Relaxed point defects in TeSe (R3)

Each is one defect in a periodic cell, named by the atoms that it adds and removes. Nearby atoms may have rearranged, and its site needn't be the most stable one. Unless it was free, the lattice is the bulk crystal's, which may come from another functional.

Sb in place of one Te atom (SbSe24Te23, charge -1), relaxed in r2SCAN+rVV10:
48
Lattice="-11.6466 0 0 -5.8233 10.0862 0 -5.8233 3.3621 -12.4335" pbc="T T T"
Te -21.844 11.721 -11.878
Te -13.87 13.1 -11.801
Sb -16.745 5.423 -11.687
Se -12.365 4.601 -11.51
Se -9.397 7.164 -11.522
Se -13.138 8.49 -11.514
Te -13.907 6.386 -10.255
Te -10.841 8.906 -10.273
Te -10.164 4.97 -10.243
Se -15.226 10.539 -9.963
Se -18.195 7.953 -9.941
Se -18.967 11.829 -9.949
Te -15.992 8.346 -8.677
Te -19.728 9.736 -8.675
Te -16.681 12.238 -8.676
Se -15.236 3.821 -8.443
Se -7.341 5.115 -8.352
Se -12.37 11.325 -8.405
Te -8.089 3.005 -7.109
Te -16.647 5.53 -7.132
Te -10.166 11.679 -7.148
Se -12.356 4.631 -6.91
Se -9.387 7.186 -6.861
Se -13.15 8.493 -6.831
Te -10.193 4.971 -5.59
Te -13.892 6.37 -5.591
Te -10.811 8.912 -5.569
Se -13.186 1.697 -5.317
Se -6.564 7.888 -5.278
Se -15.259 10.507 -5.32
Te -10.919 2.14 -4.089
Te -16.014 8.309 -4.016
Te -8.126 9.639 -3.956
Se -6.513 1.205 -3.815
Se -3.559 3.817 -3.79
Se -7.357 5.072 -3.659
Te -4.36 1.541 -2.482
Te -8.108 2.937 -2.471
Te -5.001 5.485 -2.476
Se -9.236 7.324 -2.29
Se -13.069 8.397 -2.255
Se -12.429 4.43 -2.13
Te -10.751 8.872 -0.971
Te -13.885 6.389 -0.941
Se -9.427 0.46 -0.691
Se -1.569 1.786 -0.662
Te -10.294 4.47 -0.71
Se -6.619 7.925 -0.703

Sb in place of one Te atom (SbSe24Te23, charge +1), relaxed in r2SCAN+rVV10:
48
Lattice="-11.6466 0 0 -5.8233 10.0862 0 -5.8233 3.3621 -12.4335" pbc="T T T"
Te -13.561 13.216 -11.775
Te -21.727 11.462 -11.705
Se -9.424 7.122 -11.566
Se -12.466 4.53 -11.488
Se -13.218 8.459 -11.474
Sb -16.908 4.873 -11.268
Te -10.25 4.942 -10.27
Te -14.068 6.386 -10.23
Te -10.856 8.78 -10.234
Se -18.186 7.959 -10.013
Se -15.256 10.553 -9.993
Se -19.011 11.846 -9.921
Te -16.028 8.369 -8.7
Te -19.752 9.697 -8.714
Te -16.681 12.263 -8.692
Se -15.299 3.836 -8.492
Se -12.415 11.326 -8.448
Se -7.376 5.142 -8.34
Te -10.218 11.64 -7.171
Te -8.113 3.015 -7.109
Te -16.688 5.53 -7.121
Se -12.376 4.616 -6.888
Se -9.394 7.187 -6.859
Se -13.156 8.468 -6.865
Te -10.196 4.965 -5.59
Te -13.925 6.38 -5.605
Te -10.833 8.925 -5.608
Se -13.149 1.769 -5.289
Se -6.566 7.957 -5.307
Se -15.205 10.532 -5.345
Te -16.006 8.351 -4.061
Te -10.805 2.162 -4.045
Te -8.09 9.774 -4.025
Se -3.579 3.767 -3.761
Se -6.544 1.214 -3.716
Se -7.338 5.101 -3.702
Te -4.343 1.621 -2.45
Te -5.008 5.521 -2.501
Te -8.074 2.991 -2.444
Se -12.296 4.53 -2.233
Se -9.381 7.161 -2.073
Se -13.081 8.407 -2.141
Te -10.188 5.033 -0.886
Te -13.88 6.295 -0.916
Te -10.908 8.842 -0.834
Se -1.351 1.876 -0.711
Se -6.457 7.875 -0.578
Se -9.471 0.36 -0.456
